Relaxed point defects in AlN (F-43m)

Each is one defect in a periodic cell, named by the atoms that it adds and removes. Nearby atoms may have rearranged, and its site needn't be the most stable one. Unless it was free, the lattice is the bulk crystal's, which may come from another functional.

One N vacancy (Al36N35, charge +3), loosely relaxed in r2SCAN:
71
Lattice="0 -4.37 8.74 8.74 0 4.37 -4.37 8.74 0" pbc="T T T"
N -1.098 3.29 1.081
Al -2.229 4.407 2.192
Al 0.042 6.512 2.185
Al 2.431 -0.244 2.428
Al -0.245 2.434 2.427
N 1.085 -1.099 3.286
N -1.095 1.087 3.287
N 3.286 1.102 3.284
N 1.103 3.288 3.282
N -1.09 5.463 3.279
N 3.278 5.458 3.276
N 1.094 7.646 3.279
Al 0 0.002 4.391
Al 4.414 0.002 4.408
Al 2.188 2.193 4.389
Al 6.538 2.191 4.37
Al -0.007 4.398 4.414
Al 4.369 4.361 4.37
Al -2.184 6.516 4.412
Al 2.16 6.513 4.362
N 3.28 -1.093 5.461
N 1.086 1.104 5.451
N 5.476 1.103 5.472
N -1.094 3.279 5.467
N 3.28 3.276 5.462
N -3.287 5.452 5.475
N 1.104 5.452 5.473
N 5.454 5.472 5.455
N 3.27 7.643 5.472
Al -0.003 -2.184 6.536
Al 2.193 0.047 6.517
Al -2.193 4.369 6.545
Al 0.045 6.566 6.527
Al 6.546 0.01 6.556
Al 0.001 2.188 6.564
Al 4.372 2.195 6.556
Al 2.198 4.358 6.569
Al 4.367 6.537 6.557
N 1.084 -1.085 7.635
N 5.468 -1.09 7.644
N -1.092 1.092 7.649
N 3.283 1.088 7.645
N -3.27 3.266 7.642
N -1.086 5.454 7.637
N 3.282 5.464 7.648
N 1.091 3.277 7.651
N 5.468 3.279 7.652
Al 2.428 -1.939 8.492
Al 6.565 -2.184 8.737
Al 0.002 0.02 8.733
Al 4.411 0.034 8.725
Al -2.185 2.164 8.738
Al 2.188 2.186 8.729
Al 0.019 4.37 8.735
Al 4.361 4.369 8.74
Al 6.522 2.2 8.78
N 5.455 -3.27 9.822
N 3.288 -1.089 9.838
N 7.651 -1.093 9.831
N 1.105 1.079 9.821
N 5.474 1.081 9.841
N -1.082 3.267 9.823
N 3.277 3.273 9.837
Al 4.392 -2.184 10.922
Al 2.19 0.012 10.916
Al 6.566 -0.01 10.933
Al 4.357 2.146 10.89
Al 2.151 4.364 10.881
N 7.639 -3.267 12.011
N 5.463 -1.096 12.017
Al 4.125 4.127 12.863

One N vacancy (Al36N35, charge -3), loosely relaxed in r2SCAN:
71
Lattice="0 -4.37 8.74 8.74 0 4.37 -4.37 8.74 0" pbc="T T T"
N -1.077 3.304 1.115
Al 2.169 0.189 2.138
Al -0.002 2.013 2.185
Al -2.175 4.37 2.197
Al -0.019 6.547 2.19
N 1.116 -1.099 3.257
N 1.062 3.298 3.273
N 3.268 5.434 3.265
N -1.094 5.458 3.298
N 1.097 7.636 3.276
N -1.169 1.093 3.388
N 3.346 1.104 3.353
Al 0.029 0.022 4.346
Al 2.159 2.168 4.334
Al 4.396 0.004 4.388
Al 6.598 2.167 4.39
Al 4.364 4.347 4.36
Al -0.014 4.368 4.386
Al -2.182 6.564 4.368
Al 2.226 6.555 4.358
N -3.28 5.468 5.445
N 1.129 5.467 5.43
N 3.321 7.641 5.433
N 3.292 -1.083 5.464
N 1.096 1.106 5.477
N 5.473 1.1 5.474
N -1.121 3.298 5.498
N 3.26 3.271 5.462
N 5.448 5.424 5.464
Al 6.635 0.041 6.529
Al 4.372 2.185 6.547
Al 0.054 6.566 6.523
Al 4.386 6.561 6.541
Al 0.042 -2.208 6.614
Al 2.191 0.011 6.564
Al -0.017 2.185 6.564
Al -2.232 4.416 6.629
Al 2.176 4.377 6.556
N -0.98 5.459 7.542
N 5.5 -1.07 7.626
N -1.097 1.082 7.648
N 3.289 1.104 7.643
N 3.277 5.468 7.639
N 1.12 -1.053 7.668
N -3.299 3.222 7.661
N 1.08 3.283 7.661
N 5.452 3.282 7.661
Al 0.066 -4.162 8.74
Al 2.166 -2.4 8.724
Al 6.573 -2.174 8.741
Al 4.367 -0.007 8.724
Al -2.2 2.163 8.749
Al 2.178 2.18 8.735
Al 4.365 4.388 8.743
Al 0.011 0.005 8.752
Al 6.524 2.191 8.794
Al -0.06 4.4 8.765
N 5.469 -3.274 9.811
N 3.253 -1.084 9.794
N 7.685 -1.099 9.839
N 1.098 1.108 9.842
N -1.116 3.236 9.847
N 3.276 3.268 9.826
N 5.436 1.075 9.856
Al 4.322 -2.215 10.883
Al 2.171 -0.021 10.906
Al 6.562 -0.017 10.921
Al 4.357 2.165 10.941
Al 2.165 4.369 10.899
N 7.566 -3.267 11.941
N 5.458 -1.116 12.008

One N vacancy (Al36N35, charge -1), loosely relaxed in r2SCAN:
71
Lattice="0 -4.37 8.74 8.74 0 4.37 -4.37 8.74 0" pbc="T T T"
N -1.131 3.348 1.083
Al 2.31 0.102 2.075
Al -0.128 2.079 2.079
Al -2.202 4.393 2.187
Al 0.014 6.527 2.185
N 1.126 -1.019 3.206
N 1.063 3.197 3.213
N 3.319 1.098 3.334
N 3.271 5.447 3.274
N -1.092 5.459 3.284
N 1.094 7.638 3.276
N -1.123 1.089 3.358
Al -0.009 4.331 4.347
Al -2.177 6.588 4.342
Al 0.015 0.012 4.372
Al 4.388 -0.001 4.389
Al -2.197 2.195 4.401
Al 2.18 2.164 4.37
Al 6.583 2.171 4.383
Al 4.369 4.357 4.363
Al 2.179 6.525 4.36
Al 8.614 0.111 4.481
N 1.094 5.433 5.436
N -3.275 5.485 5.435
N 3.284 -1.092 5.463
N 1.103 1.077 5.494
N 5.465 1.097 5.475
N -1.1 3.279 5.477
N 3.267 3.278 5.459
N 5.444 5.465 5.456
N 3.237 7.581 5.469
Al 6.598 0.023 6.542
Al 4.366 2.187 6.548
Al 0.023 6.555 6.528
Al 4.373 6.57 6.545
Al 0.008 -2.19 6.56
Al 2.196 -0.029 6.588
Al 0 2.186 6.565
Al -2.195 4.393 6.554
Al 2.186 4.372 6.554
N 5.475 -1.079 7.638
N -1.092 1.092 7.646
N 3.283 1.096 7.647
N -1.056 5.455 7.575
N 3.283 5.471 7.645
N 1.125 -1.163 7.715
N 1.095 3.283 7.655
N 5.456 3.283 7.653
N -3.312 3.354 7.714
Al 6.562 -2.175 8.738
Al 0.008 -0.006 8.748
Al 4.391 0.027 8.74
Al -2.195 2.191 8.743
Al 2.189 2.183 8.742
Al -0.031 4.384 8.747
Al 4.364 4.38 8.741
Al 2.314 -2.286 8.84
N 5.465 -3.275 9.815
N 7.665 -1.089 9.833
N 3.328 -1.036 9.838
N 1.112 1.082 9.832
N -1.054 3.206 9.819
N 3.28 3.277 9.831
N 5.454 1.117 9.869
Al 4.357 -2.199 10.913
Al 2.187 -0.026 10.916
Al 6.557 -0.004 10.929
Al 2.17 4.368 10.902
Al 4.36 2.211 10.961
N 7.612 -3.268 11.951
N 5.468 -1.106 12.018

One N vacancy (Al36N35, charge +2, atomic moments summing to 0.3 μB), loosely relaxed in r2SCAN:
71
Lattice="0 -4.37 8.74 8.74 0 4.37 -4.37 8.74 0" pbc="T T T"
N -1.093 3.283 1.084
Al -2.209 4.389 2.193
Al 0.022 6.533 2.189
Al 2.326 -0.139 2.324
Al -0.138 2.326 2.324
N 1.086 -1.095 3.281
N -1.092 1.086 3.281
N 3.282 1.1 3.28
N 1.102 3.281 3.28
N -1.09 5.462 3.278
N 3.278 5.459 3.276
N 1.094 7.647 3.277
Al 0.001 0.001 4.386
Al 4.393 -0.005 4.39
Al 2.188 2.189 4.386
Al 6.542 2.189 4.37
Al -0.006 4.385 4.393
Al 4.369 4.364 4.37
Al -2.178 6.535 4.392
Al 2.172 6.533 4.362
N 3.28 -1.093 5.463
N 1.089 1.097 5.459
N 5.469 1.096 5.465
N -1.093 3.279 5.465
N 3.279 3.276 5.462
N -3.281 5.46 5.467
N 1.1 5.458 5.466
N 5.46 5.466 5.457
N 3.276 7.646 5.47
Al -0.002 -2.184 6.54
Al 2.194 0.026 6.536
Al -2.187 4.37 6.544
Al 0.025 6.563 6.541
Al 6.546 0.004 6.556
Al 0.001 2.188 6.561
Al 4.371 2.191 6.555
Al 2.193 4.365 6.561
Al 4.369 6.54 6.556
N 1.086 -1.09 7.641
N 5.467 -1.091 7.647
N -1.091 1.092 7.649
N 3.281 1.092 7.647
N -3.27 3.273 7.646
N 1.093 3.279 7.648
N -1.089 5.455 7.644
N 3.281 5.464 7.647
N 5.465 3.277 7.65
Al 2.324 -2.045 8.6
Al 6.562 -2.184 8.738
Al 0.002 0.015 8.736
Al 4.392 0.02 8.729
Al -2.183 2.17 8.738
Al 2.187 2.187 8.734
Al 0.018 4.369 8.736
Al 4.365 4.37 8.739
Al 6.537 2.196 8.761
N 5.461 -3.273 9.828
N 3.283 -1.092 9.839
N 7.651 -1.092 9.832
N 1.098 1.087 9.828
N 5.469 1.086 9.839
N -1.088 3.275 9.824
N 3.279 3.274 9.834
Al 4.387 -2.184 10.925
Al 2.188 0.011 10.922
Al 6.562 -0.005 10.93
Al 4.361 2.164 10.905
Al 2.167 4.363 10.899
N 7.644 -3.27 12.015
N 5.464 -1.095 12.017
Al 4.231 4.232 12.969

One N vacancy (Al36N35, charge -2, atomic moments summing to 0.3 μB), relaxed in r2SCAN:
71
Lattice="0 -4.37 8.74 8.74 0 4.37 -4.37 8.74 0" pbc="T T T"
Al -0.029 0.16 0.064
N -1.094 3.322 1.098
Al 2.222 0.149 2.118
Al -0.046 2.037 2.13
Al -2.18 4.375 2.191
Al -0.006 6.545 2.189
N 1.109 -1.074 3.245
N 1.076 3.255 3.247
N 3.337 1.102 3.345
N 3.273 5.445 3.27
N -1.092 5.459 3.291
N 1.096 7.64 3.277
N -1.143 1.089 3.371
Al 0.016 0.013 4.362
Al 4.391 0.002 4.39
Al 2.177 2.17 4.354
Al 6.592 2.169 4.387
Al -0.004 4.351 4.36
Al 4.368 4.355 4.364
Al 2.204 6.542 4.36
Al -2.183 6.57 4.356
N -3.278 5.473 5.45
N 1.11 5.453 5.435
N 3.284 -1.09 5.462
N 1.104 1.089 5.48
N 5.471 1.096 5.475
N -1.102 3.281 5.474
N 3.27 3.277 5.466
N 5.453 5.442 5.463
N 3.28 7.608 5.454
Al 6.616 0.029 6.538
Al 4.372 2.184 6.549
Al 0.03 6.558 6.527
Al 4.38 6.559 6.544
Al 0.013 -2.193 6.576
Al 2.192 -0.011 6.576
Al -0.004 2.183 6.558
Al -2.201 4.39 6.576
Al 2.18 4.375 6.554
N 5.48 -1.081 7.632
N -1.093 1.091 7.646
N 3.285 1.099 7.645
N -1.03 5.455 7.56
N 3.278 5.466 7.646
N 1.111 -1.104 7.681
N -3.295 3.289 7.68
N 1.089 3.279 7.655
N 5.457 3.282 7.656
Al 6.561 -2.177 8.74
Al 4.375 0.005 8.733
Al -2.197 2.18 8.749
Al 2.188 2.186 8.739
Al 4.367 4.382 8.742
Al 2.226 -2.339 8.788
Al 0.012 0.003 8.751
Al 6.536 2.187 8.776
Al -0.047 4.39 8.751
N 5.46 -3.278 9.814
N 3.284 -1.062 9.818
N 7.662 -1.093 9.834
N 1.103 1.105 9.835
N -1.09 3.232 9.836
N 3.28 3.275 9.83
N 5.441 1.098 9.859
Al 4.342 -2.202 10.903
Al 2.178 -0.014 10.91
Al 6.557 -0.004 10.924
Al 2.169 4.371 10.901
Al 4.362 2.193 10.953
N 7.59 -3.266 11.943
N 5.465 -1.103 12.015

One interstitial N atom (Al36N37, charge +1, atomic moments summing to 1.4 μB), loosely relaxed in r2SCAN:
73
Lattice="0 -4.37 8.74 8.74 0 4.37 -4.37 8.74 0" pbc="T T T"
N 0.44 1.133 1.048
N -1.172 3.353 1.081
Al -2.249 4.425 2.182
Al 0.028 6.501 2.178
Al 2.406 -0.148 2.326
Al -0.237 2.341 2.311
N 1.096 -1.079 3.263
N -1.156 1.103 3.326
N 3.341 1.096 3.325
N 1.07 3.264 3.256
N -1.108 5.462 3.279
N 3.259 5.458 3.26
N 1.082 7.635 3.264
Al 2.145 6.511 4.348
Al -0.01 0.015 4.367
Al 4.413 -0.002 4.402
Al 2.184 2.18 4.362
Al 6.525 2.209 4.353
Al -0.016 4.373 4.379
Al 4.355 4.38 4.355
Al -2.195 6.548 4.385
N 1.084 1.099 5.448
N 3.272 3.281 5.444
N 1.089 5.438 5.446
N 5.427 5.496 5.445
N 3.279 -1.09 5.455
N 5.479 1.109 5.47
N -1.11 3.286 5.463
N -3.298 5.467 5.457
N 3.205 7.606 5.453
Al -0.021 -2.182 6.538
Al 2.18 0.018 6.528
Al -0.01 2.188 6.544
Al 4.365 2.2 6.543
Al -2.204 4.384 6.543
Al 2.188 4.363 6.546
Al 0.033 6.558 6.509
Al 4.346 6.568 6.542
Al 6.54 0.007 6.558
N 1.095 -1.103 7.646
N 5.455 -1.085 7.634
N -1.103 1.102 7.635
N 3.278 1.095 7.626
N -3.313 3.299 7.647
N 1.093 3.27 7.629
N 5.441 3.296 7.647
N -1.049 5.459 7.577
N 3.263 5.475 7.639
Al 2.392 -2.051 8.592
Al 6.541 -2.176 8.729
Al -0.014 0.009 8.73
Al 4.4 0.044 8.72
Al -2.2 2.191 8.731
Al 2.18 2.177 8.717
Al 0.001 4.356 8.707
Al 4.343 4.381 8.733
Al 6.507 2.212 8.772
N 1.718 -3.293 9.84
N 5.423 -3.27 9.796
N 7.638 -1.083 9.819
N 3.329 -1.041 9.819
N 1.103 1.069 9.813
N 5.45 1.112 9.842
N -1.039 3.216 9.818
N 3.252 3.278 9.818
Al 4.381 -2.17 10.919
Al 2.184 -0.01 10.903
Al 6.55 0.013 10.916
Al 4.342 2.18 10.905
Al 2.121 4.367 10.866
N 7.559 -3.264 11.94
N 5.453 -1.072 12.004
Al 4.126 4.245 12.95

One interstitial N atom (Al36N37, charge +3), loosely relaxed in r2SCAN:
73
Lattice="0 -4.37 8.74 8.74 0 4.37 -4.37 8.74 0" pbc="T T T"
N 1.085 0.513 1.097
N 1.097 1.677 1.089
N -1.125 3.319 1.076
Al -2.245 4.419 2.199
Al 0.053 6.505 2.188
Al 2.432 -0.276 2.433
Al -0.247 2.462 2.426
N 1.077 -1.126 3.313
N -1.098 1.103 3.289
N 3.29 1.089 3.284
N 1.106 3.31 3.306
N -1.09 5.464 3.282
N 3.28 5.465 3.28
N 1.094 7.643 3.28
Al -0.01 0.005 4.392
Al 4.413 0.006 4.407
Al 2.195 2.189 4.386
Al 6.534 2.189 4.367
Al -0.012 4.405 4.426
Al 4.367 4.364 4.37
Al -2.18 6.51 4.428
Al 2.15 6.507 4.362
N 1.082 1.109 5.445
N 3.288 -1.095 5.464
N 5.477 1.104 5.474
N -1.097 3.283 5.467
N 3.282 3.276 5.461
N -3.289 5.448 5.479
N 1.106 5.451 5.479
N 5.447 5.483 5.453
N 3.241 7.623 5.481
Al -0.013 -2.19 6.533
Al 2.198 0.056 6.498
Al -2.185 4.375 6.548
Al 0.045 6.561 6.534
Al 6.543 0.017 6.563
Al -0.002 2.191 6.556
Al 4.373 2.197 6.555
Al 2.197 4.352 6.569
Al 4.351 6.527 6.568
N 1.079 -1.061 7.604
N 5.469 -1.088 7.645
N -1.094 1.092 7.637
N 3.282 1.089 7.642
N -3.265 3.251 7.618
N 1.089 3.271 7.646
N -1.083 5.468 7.639
N 5.463 3.282 7.655
N 3.273 5.455 7.656
Al 2.43 -1.908 8.489
Al 6.557 -2.187 8.738
Al -0.004 0.028 8.722
Al 4.421 0.044 8.717
Al -2.181 2.156 8.728
Al 2.185 2.186 8.728
Al 0.022 4.371 8.728
Al 4.358 4.366 8.746
Al 6.525 2.199 8.776
N 5.45 -3.271 9.821
N 3.314 -1.063 9.84
N 7.642 -1.095 9.83
N 1.107 1.07 9.82
N 5.474 1.087 9.841
N -1.06 3.242 9.817
N 3.272 3.268 9.836
Al 4.393 -2.187 10.926
Al 2.199 0.02 10.926
Al 6.56 -0.012 10.929
Al 4.353 2.142 10.883
Al 2.146 4.366 10.879
N 7.629 -3.28 12.007
N 5.461 -1.092 12.018
Al 4.117 4.101 12.862

One interstitial N atom (Al36N37, charge -1), loosely relaxed in r2SCAN:
73
Lattice="0 -4.37 8.74 8.74 0 4.37 -4.37 8.74 0" pbc="T T T"
N -1.134 3.362 1.087
N 1.614 1.281 1.609
Al 0.032 2.208 2.134
Al -2.206 4.4 2.184
Al 0.005 6.502 2.182
Al 2.351 -0.12 2.355
N 1.097 -1.145 3.313
N -1.071 1.107 3.258
N 1.079 3.357 3.298
N -1.112 5.468 3.298
N 3.268 5.462 3.262
N 1.083 7.609 3.27
N 3.398 1.083 3.386
Al 0.009 0.013 4.347
Al -2.176 2.198 4.341
Al 2.184 2.197 4.325
Al 4.44 -0.013 4.425
Al 6.571 2.2 4.355
Al -0.02 4.382 4.384
Al 4.364 4.376 4.354
Al -2.193 6.528 4.416
Al 2.153 6.504 4.368
N 1.091 1.117 5.426
N 3.237 7.593 5.447
N 3.287 -1.098 5.471
N 5.51 1.106 5.485
N -1.116 3.289 5.461
N 3.273 3.294 5.453
N -3.304 5.449 5.483
N 1.064 5.457 5.486
N 5.435 5.473 5.459
Al 2.184 0.031 6.521
Al 6.589 0.008 6.55
Al -0.015 2.188 6.529
Al 4.379 2.205 6.532
Al -0.022 -2.179 6.568
Al 4.352 -2.191 6.581
Al -2.222 4.364 6.571
Al 2.171 4.366 6.555
Al 4.36 6.554 6.554
N 5.467 -1.083 7.629
N 1.086 -1.017 7.591
N -1.114 1.11 7.62
N 3.283 1.116 7.608
N -3.315 3.22 7.606
N 1.066 3.275 7.635
N 5.452 3.297 7.644
N 3.261 5.461 7.649
N -1.136 5.459 7.65
Al 6.536 -2.18 8.735
Al -0.018 0.017 8.712
Al 4.376 0.024 8.702
Al -2.214 2.175 8.732
Al 2.166 2.173 8.705
Al -0.057 4.363 8.728
Al 4.35 4.372 8.741
Al 2.132 -2.167 8.76
N 0.549 -3.084 9.29
N 5.4 -3.277 9.782
N 7.638 -1.079 9.809
N 3.305 -1.02 9.799
N 1.092 1.087 9.809
N 5.469 1.104 9.788
N -1.082 3.213 9.836
N 3.245 3.261 9.803
Al 4.337 -2.178 10.908
Al 2.183 0.003 10.905
Al 6.543 0.01 10.899
Al 4.348 2.15 10.874
Al 2.096 4.351 10.851
N 7.505 -3.288 11.884
N 5.454 -1.072 11.997
Al 4.175 4.251 12.925

One interstitial N atom (Al36N37, charge -3), loosely relaxed in r2SCAN:
73
Lattice="0 -4.37 8.74 8.74 0 4.37 -4.37 8.74 0" pbc="T T T"
N 1.116 1.089 1.077
N -1.086 3.282 1.093
Al 0.008 2.186 2.15
Al 2.169 0.015 2.211
Al -2.183 4.361 2.19
Al 0.002 6.569 2.156
N -1.097 1.076 3.017
N 3.306 1.103 3.239
N -1.088 5.495 3.233
N 1.07 -1.081 3.294
N 1.112 3.288 3.263
N 3.266 5.469 3.307
N 1.09 7.649 3.274
Al 0.011 4.419 4.345
Al 4.342 -0.002 4.356
Al 8.734 -0.007 4.405
Al 2.247 2.197 4.355
Al 6.551 2.202 4.374
Al 4.403 4.392 4.363
Al -2.204 6.549 4.364
Al 2.186 6.554 4.369
Al -0.092 0.074 4.45
Al -2.101 2.101 4.452
N 1.354 1.085 5.436
N 5.421 1.087 5.429
N 3.319 3.303 5.448
N 3.301 -1.145 5.452
N -1.09 1.091 5.461
N -1.079 3.537 5.455
N -3.284 5.459 5.466
N 1.125 5.474 5.453
N 5.439 5.474 5.502
N 3.27 7.613 5.45
Al 2.227 -0.016 6.543
Al 6.532 -0.012 6.505
Al -0.078 2.104 6.461
Al 2.18 4.338 6.532
Al 0.005 6.519 6.547
Al -0.01 -2.228 6.57
Al 4.377 2.183 6.562
Al -2.187 4.405 6.561
Al 4.349 6.558 6.585
N 5.45 -1.113 7.636
N 3.28 1.085 7.64
N 1.078 3.258 7.623
N 3.265 5.419 7.62
N 1.101 -1.103 7.655
N -3.288 3.29 7.665
N 5.479 3.26 7.661
N -1.091 5.477 7.671
N -1.088 1.115 7.906
Al 2.192 -2.193 8.746
Al 6.541 -2.249 8.726
Al 4.336 -0.007 8.738
Al 2.19 2.189 8.72
Al -0.015 4.342 8.723
Al 4.379 4.361 8.739
Al 0.016 0.01 8.78
Al -2.198 2.198 8.8
N 5.425 -3.31 9.82
N 7.623 -1.356 9.837
N 3.265 -1.119 9.834
N 5.206 1.097 9.846
N 3.246 3.319 9.835
N 1.143 1.101 9.855
N -1.105 3.315 9.86
Al 6.64 0.089 10.846
Al 4.398 -2.171 10.91
Al 2.221 0.007 10.928
Al 4.321 2.207 10.934
Al 2.172 4.396 10.926
N 5.481 -1.073 12.003
N 7.639 -3.304 12.067

One interstitial N atom (Al36N37, charge +2, atomic moments summing to 0.7 μB), loosely relaxed in r2SCAN:
73
Lattice="0 -4.37 8.74 8.74 0 4.37 -4.37 8.74 0" pbc="T T T"
N 1.094 0.485 1.094
N 1.092 1.695 1.091
N -1.164 3.351 1.078
Al -2.249 4.426 2.194
Al 0.053 6.494 2.188
Al 2.403 -0.25 2.341
Al -0.224 2.44 2.344
N 1.086 -1.117 3.299
N -1.095 1.114 3.27
N 3.283 1.077 3.263
N 1.094 3.301 3.295
N -1.096 5.461 3.286
N 3.276 5.461 3.278
N 1.093 7.632 3.279
Al 4.149 8.502 4.214
Al -0.007 0.009 4.378
Al 4.402 -0.003 4.388
Al 2.192 2.183 4.368
Al 6.532 2.196 4.37
Al -0.017 4.393 4.412
Al 4.367 4.369 4.366
Al -2.182 6.521 4.413
Al 2.141 6.501 4.368
N 1.089 1.104 5.443
N 3.284 -1.094 5.464
N 5.465 1.101 5.464
N -1.097 3.284 5.473
N 3.279 3.274 5.451
N 1.089 5.44 5.481
N -3.287 5.455 5.483
N 5.435 5.491 5.454
N 3.202 7.592 5.479
Al -0.008 -2.186 6.549
Al 2.2 0.045 6.514
Al 0.033 6.559 6.545
Al 6.538 0.011 6.555
Al 0.002 2.188 6.554
Al 4.373 2.199 6.551
Al -2.189 4.376 6.559
Al 2.194 4.352 6.564
Al 4.341 6.536 6.564
N 1.094 -1.066 7.62
N 5.47 -1.087 7.647
N -1.091 1.095 7.637
N 3.288 1.095 7.639
N -3.276 3.258 7.632
N 1.094 3.268 7.646
N 5.456 3.29 7.654
N -1.088 5.471 7.659
N 3.269 5.456 7.657
Al 2.407 -1.937 8.573
Al 6.558 -2.183 8.742
Al -0.009 0.022 8.729
Al 4.428 0.05 8.725
Al -2.179 2.16 8.734
Al 2.192 2.182 8.731
Al 0.025 4.361 8.739
Al 4.359 4.37 8.748
Al 6.534 2.209 8.763
N 5.463 -3.278 9.828
N 7.649 -1.091 9.832
N 3.353 -1.032 9.84
N 1.116 1.062 9.818
N 5.484 1.106 9.84
N -1.021 3.204 9.817
N 3.273 3.273 9.839
Al 4.395 -2.184 10.92
Al 2.205 0.012 10.921
Al 6.562 -0.003 10.926
Al 4.356 2.154 10.897
Al 2.158 4.362 10.903
N 7.641 -3.286 12.028
N 5.462 -1.089 12.013

One interstitial Al atom (Al37N36, charge +2, atomic moments summing to 0.1 μB), loosely relaxed in r2SCAN:
73
Lattice="0 -4.37 8.74 8.74 0 4.37 -4.37 8.74 0" pbc="T T T"
N 1.122 1.078 1.071
N -1.083 3.281 1.06
Al 0.03 2.173 2.144
Al 2.194 0.013 2.197
Al 2.156 4.346 2.182
Al -2.171 4.361 2.177
Al 0.028 6.543 2.211
N -1.052 1.058 3.217
N 1.105 -1.099 3.252
N 3.29 1.081 3.268
N 1.076 3.253 3.276
N -1.087 5.438 3.278
N 3.233 5.424 3.294
N 1.105 7.641 3.279
Al 0.025 -0.018 4.34
Al 2.21 2.174 4.333
Al -2.17 6.57 4.334
Al 4.379 -0.005 4.362
Al 6.561 2.144 4.376
Al 0.019 4.372 4.351
Al 4.37 4.354 4.364
Al 2.164 6.543 4.377
N 1.142 1.056 5.413
N 3.272 3.267 5.446
N -3.286 5.486 5.407
N 3.308 7.626 5.426
N 3.293 -1.107 5.456
N 5.472 1.073 5.46
N -1.132 3.218 5.504
N 1.083 5.441 5.463
N 5.444 5.431 5.49
Al 6.57 -0.028 6.517
Al -2.18 2.175 6.546
Al 4.36 2.167 6.522
Al 2.21 4.383 6.542
Al 0.019 -2.206 6.554
Al 4.406 -2.17 6.551
Al 2.211 -0.017 6.552
Al 0.254 2.141 6.57
Al -2.189 4.614 6.566
Al 4.365 6.548 6.568
N 1.095 -1.094 7.63
N 5.493 -1.086 7.648
N -1.126 1.129 7.594
N 3.297 1.089 7.648
N -3.221 3.234 7.59
N 5.446 3.285 7.601
N 3.283 5.456 7.634
N 1.132 3.306 7.656
N -1.044 5.501 7.666
Al 6.548 2.148 8.488
Al 0.011 -4.349 8.728
Al 2.193 -2.172 8.736
Al 6.558 -2.218 8.714
Al 0.037 -0.003 8.727
Al 4.373 -0.015 8.706
Al 2.18 2.163 8.724
Al 0.025 4.382 8.742
Al 4.368 4.373 8.711
Al -2.182 2.168 8.955
N 5.468 -3.272 9.829
N 3.293 -1.076 9.834
N 7.672 -1.128 9.804
N 1.087 1.09 9.831
N 3.254 3.289 9.81
N 5.515 1.129 9.856
N -1.061 3.285 9.858
Al 4.358 -2.215 10.917
Al 6.551 -0.232 10.928
Al 4.149 2.164 10.93
Al 2.164 4.384 10.925
N 7.657 -3.295 12.001
N 5.446 -1.148 12.035

N in place of one Al atom (Al35N37, charge +2), loosely relaxed in r2SCAN:
72
Lattice="0 -4.37 8.74 8.74 0 4.37 -4.37 8.74 0" pbc="T T T"
N 0.884 0.901 0.906
N -1.112 3.277 1.088
Al 2.146 -0.061 2.167
Al -0.088 2.163 2.179
Al 2.157 4.342 2.164
Al -2.204 4.367 2.191
Al -0.013 6.548 2.18
N 3.211 1.073 3.233
N 1.051 3.234 3.241
N 1.066 -1.091 3.285
N -1.118 1.083 3.307
N 3.269 5.43 3.266
N -1.111 5.465 3.273
N 1.075 7.65 3.272
Al 2.193 6.563 4.297
Al -0.018 -0.011 4.407
Al 4.33 -0.006 4.355
N 8.726 -0.001 4.372
Al 2.148 2.167 4.363
Al 6.553 2.157 4.427
Al 4.364 4.33 4.364
Al -0.02 4.375 4.365
Al -2.194 6.557 4.372
N 3.454 7.834 5.27
N 3.256 3.258 5.444
N 1.123 5.498 5.435
N 5.443 5.451 5.449
N 3.258 -1.092 5.465
N 1.061 1.096 5.48
N 5.434 1.078 5.452
N -1.142 3.301 5.506
N -3.296 5.465 5.461
Al 4.383 -2.167 6.54
Al 6.551 0.056 6.544
Al 2.187 4.375 6.533
Al 4.415 6.569 6.532
Al 0.044 -2.199 6.582
Al 2.171 0.011 6.558
Al -0.019 2.205 6.572
Al 4.343 2.179 6.554
Al -2.206 4.441 6.576
N 5.502 -1.086 7.629
N 1.097 3.293 7.642
N 5.444 3.271 7.641
N 3.28 5.504 7.597
N 1.069 -1.08 7.661
N -1.15 1.14 7.664
N 3.273 1.081 7.656
N -1.076 5.471 7.653
N -3.476 3.463 7.833
Al 2.16 -2.198 8.681
Al 6.571 -2.187 8.746
Al -0.029 0.024 8.745
Al 4.361 -0.007 8.746
Al 2.175 2.182 8.728
Al 0.024 4.373 8.749
Al 4.362 4.383 8.714
Al -2.217 2.207 8.798
Al 6.522 2.199 8.766
N 3.245 -1.151 9.823
N 1.081 1.096 9.829
N -1.098 3.287 9.827
N 3.276 3.286 9.817
N 5.51 -3.288 9.867
N 7.641 -1.129 9.893
N 5.441 1.11 9.885
Al 4.361 -2.219 10.925
Al 4.297 2.194 10.935
Al 2.198 4.31 10.939
Al 6.541 -0.007 10.955
N 5.483 -1.156 12.024
N 7.821 -3.466 12.205
